Relaxed structures: CdInAsS

Films of CdInAsS with (11-20) faces were cut to different thicknesses. Each has the bulk's composition, and bare surfaces. Indices refer to the conventional cell of the ordered crystal (R3m). The in-plane lattice was held at the bulk's, and all atoms relaxed.

CdInAsS (R3m), relaxed in HSE06:
{"group": "R3m", "cell": {"a": 4.254, "c": 20.751}, "sites": [["As", "3a", 0, 0, 0.1269], ["Cd", "3a", 0, 0, 0.0001], ["In", "3a", 0, 0, 0.502], ["S", "3a", 0, 0, 0.6243]]}

The (11-20) surface of CdInAsS (R3m), 6.3 Å film, relaxed in HSE06:
12
Lattice="7.3401 0.0024 0 -2.4673 6.9421 0 0 0 17.225" pbc="T T F"
As 3.504 2.656 6.179
S -1.091 6.009 6.479
In 3.536 0.179 6.858
Cd 5.851 3.537 6.874
S 0.112 2.517 8.613
In 2.576 3.262 8.613
As 2.592 5.925 8.613
Cd -2.283 6.87 8.613
In 3.536 0.179 10.367
Cd 5.851 3.537 10.351
S -1.091 6.009 10.746
As 3.504 2.656 11.046

The (11-20) surface of CdInAsS (R3m), 6.3 Å film, relaxed in PBEsol:
12
Lattice="7.2836 0.0001 0 -2.4505 6.8948 0 0 0 17.225" pbc="T T F"
As 3.467 2.649 6.175
S -1.094 5.967 6.479
In 3.52 0.182 6.881
Cd 5.779 3.523 6.928
S 0.101 2.482 8.613
In 2.56 3.218 8.613
As 2.605 5.873 8.613
Cd -2.231 6.812 8.613
In 3.52 0.182 10.344
Cd 5.779 3.523 10.297
S -1.094 5.967 10.746
As 3.467 2.649 11.05

The (11-20) surface of CdInAsS (R3m), 6.3 Å film, relaxed in r2SCAN:
12
Lattice="7.3339 0.0021 0 -2.4655 6.937 0 0 0 17.225" pbc="T T F"
As 3.497 2.658 6.176
S -1.09 6.004 6.473
In 3.539 0.182 6.859
Cd 5.831 3.537 6.893
S 0.112 2.508 8.613
In 2.577 3.257 8.613
As 2.599 5.92 8.613
Cd -2.27 6.856 8.613
Cd 5.831 3.537 10.332
In 3.539 0.182 10.366
S -1.09 6.004 10.752
As 3.497 2.658 11.049

The (11-20) surface of CdInAsS (R3m), 8.5 Å film, relaxed in HSE06:
16
Lattice="7.3401 0.0024 0 -2.4673 6.9421 0 0 0 19.3375" pbc="T T F"
As 3.543 2.631 6.086
S -1.11 6.014 6.503
In 3.482 0.224 6.999
Cd 5.813 3.549 6.973
In 2.499 3.369 8.388
Cd -2.374 6.895 8.517
S 0.104 2.541 8.648
As 2.505 5.98 8.733
As 3.739 2.509 10.605
S -1.13 6.012 10.69
Cd -1.14 3.424 10.82
In 1.265 6.84 10.95
In 2.248 3.695 12.339
Cd 7.046 0.078 12.364
S 0.124 2.543 12.834
As 2.31 6.102 13.251

The (11-20) surface of CdInAsS (R3m), 8.5 Å film, relaxed in PBEsol:
16
Lattice="7.2836 0.0001 0 -2.4505 6.8948 0 0 0 19.3375" pbc="T T F"
As 3.519 2.618 6.077
S -1.116 5.97 6.522
In 3.458 0.232 7.04
Cd 5.742 3.532 7.034
In 2.48 3.341 8.376
Cd -2.34 6.842 8.534
S 0.095 2.51 8.659
As 2.503 5.937 8.761
As 3.729 2.489 10.577
S -1.13 5.958 10.679
Cd -1.114 3.395 10.803
In 1.254 6.789 10.961
Cd 6.967 0.085 12.303
In 2.232 3.68 12.297
S 0.11 2.522 12.816
As 2.294 6.066 13.26

The (11-20) surface of CdInAsS (R3m), 8.5 Å film, relaxed in r2SCAN:
16
Lattice="7.3339 0.0021 0 -2.4655 6.937 0 0 0 19.3375" pbc="T T F"
As 3.54 2.633 6.083
S -1.111 6.007 6.498
In 3.48 0.229 7.001
Cd 5.794 3.548 6.996
In 2.501 3.368 8.386
Cd -2.368 6.884 8.519
S 0.105 2.534 8.653
As 2.508 5.977 8.734
As 3.741 2.508 10.604
S -1.127 6.002 10.684
Cd -1.135 3.415 10.818
In 1.269 6.836 10.951
Cd 7.027 0.079 12.341
In 2.247 3.697 12.336
S 0.121 2.539 12.839
As 2.307 6.101 13.255

The (11-20) surface of CdInAsS (R3m), 10.6 Å film, relaxed in HSE06:
20
Lattice="7.3401 0.0024 0 -2.4673 6.9421 0 0 0 21.4501" pbc="T T F"
As 3.485 2.675 6.124
S -1.139 6.032 6.509
In 3.463 0.239 6.923
Cd 5.78 3.569 6.954
In 2.482 3.353 8.476
S 0.069 2.547 8.636
As 2.529 5.977 8.6
Cd -2.352 6.901 8.579
As 3.647 2.56 10.725
Cd -1.19 3.422 10.725
S -1.121 6.032 10.725
In 1.28 6.878 10.725
S 0.069 2.547 12.814
As 2.529 5.977 12.85
Cd -2.352 6.901 12.871
In 2.482 3.353 12.975
In 3.463 0.239 14.527
Cd 5.78 3.569 14.496
S -1.139 6.032 14.941
As 3.485 2.675 15.326

The (11-20) surface of CdInAsS (R3m), 10.6 Å film, relaxed in PBEsol:
20
Lattice="7.2836 0.0001 0 -2.4505 6.8948 0 0 0 21.4501" pbc="T T F"
As 3.454 2.669 6.13
S -1.146 5.989 6.532
In 3.44 0.247 6.961
Cd 5.707 3.553 7.029
In 2.46 3.32 8.483
As 2.533 5.932 8.613
Cd -2.313 6.849 8.602
S 0.055 2.516 8.659
As 3.624 2.547 10.725
Cd -1.179 3.398 10.725
S -1.116 5.98 10.725
In 1.279 6.828 10.725
S 0.055 2.516 12.791
As 2.533 5.932 12.837
Cd -2.313 6.849 12.848
In 2.46 3.32 12.967
Cd 5.707 3.553 14.421
In 3.44 0.247 14.489
S -1.146 5.989 14.918
As 3.454 2.669 15.321

The (11-20) surface of CdInAsS (R3m), 10.6 Å film, relaxed in r2SCAN:
20
Lattice="7.3339 0.0021 0 -2.4655 6.937 0 0 0 21.4501" pbc="T T F"
As 3.479 2.678 6.121
S -1.141 6.027 6.507
In 3.462 0.244 6.925
Cd 5.759 3.568 6.978
In 2.481 3.35 8.475
S 0.068 2.541 8.641
As 2.534 5.973 8.598
Cd -2.344 6.891 8.584
As 3.645 2.56 10.725
Cd -1.193 3.417 10.725
S -1.115 6.023 10.725
In 1.289 6.874 10.725
S 0.068 2.541 12.809
As 2.534 5.973 12.852
Cd -2.344 6.891 12.866
In 2.481 3.35 12.975
In 3.462 0.244 14.525
Cd 5.759 3.568 14.472
S -1.141 6.027 14.943
As 3.479 2.678 15.329

The (11-20) surface of CdInAsS (R3m), 12.7 Å film, relaxed in HSE06:
24
Lattice="7.3401 0.0024 0 -2.4673 6.9421 0 0 0 23.5626" pbc="T T F"
As 3.494 2.669 6.08
S -1.148 6.038 6.52
In 3.452 0.252 6.948
Cd 5.769 3.571 6.964
In 2.46 3.38 8.402
S 0.063 2.559 8.645
As 2.496 5.992 8.65
Cd -2.386 6.913 8.565
As 3.674 2.556 10.613
S -1.149 6.033 10.721
Cd -1.179 3.427 10.775
In 1.245 6.884 10.8
S 0.084 2.562 12.842
In 2.479 3.413 12.763
Cd -2.413 6.898 12.787
As 2.44 6.027 12.95
As 3.73 2.521 14.913
S -1.171 6.03 14.917
Cd -1.152 3.442 14.998
In 1.226 6.852 15.161
Cd 7.003 0.1 16.598
In 2.218 3.723 16.615
S 0.085 2.567 17.043
As 2.26 6.14 17.482

The (11-20) surface of CdInAsS (R3m), 12.7 Å film, relaxed in PBEsol:
24
Lattice="7.2836 0.0001 0 -2.4505 6.8948 0 0 0 23.5626" pbc="T T F"
As 3.469 2.658 6.085
S -1.154 5.994 6.557
In 3.429 0.26 7
Cd 5.696 3.554 7.046
In 2.435 3.351 8.402
Cd -2.35 6.862 8.6
S 0.051 2.529 8.679
As 2.496 5.948 8.684
As 3.655 2.542 10.601
S -1.152 5.983 10.734
Cd -1.167 3.405 10.784
In 1.236 6.835 10.817
In 2.462 3.388 12.745
S 0.073 2.536 12.829
Cd -2.392 6.853 12.779
As 2.43 5.989 12.961
As 3.722 2.5 14.879
S -1.175 5.976 14.884
Cd -1.125 3.414 14.963
In 1.21 6.798 15.161
Cd 6.921 0.106 16.517
In 2.204 3.708 16.562
S 0.071 2.547 17.005
As 2.243 6.106 17.477

The (11-20) surface of CdInAsS (R3m), 12.7 Å film, relaxed in r2SCAN:
24
Lattice="7.3339 0.0021 0 -2.4655 6.937 0 0 0 23.5626" pbc="T T F"
As 3.489 2.67 6.076
S -1.151 6.032 6.52
In 3.45 0.257 6.952
Cd 5.748 3.57 6.99
In 2.458 3.379 8.399
Cd -2.38 6.903 8.572
S 0.062 2.553 8.655
As 2.499 5.988 8.652
As 3.674 2.555 10.609
S -1.147 6.026 10.722
Cd -1.18 3.424 10.779
In 1.251 6.88 10.803
S 0.086 2.558 12.841
In 2.484 3.411 12.76
Cd -2.413 6.892 12.783
As 2.442 6.023 12.954
As 3.732 2.52 14.911
S -1.171 6.021 14.908
Cd -1.147 3.435 14.991
In 1.226 6.847 15.164
Cd 6.981 0.102 16.573
In 2.217 3.725 16.61
S 0.082 2.564 17.042
As 2.256 6.139 17.487
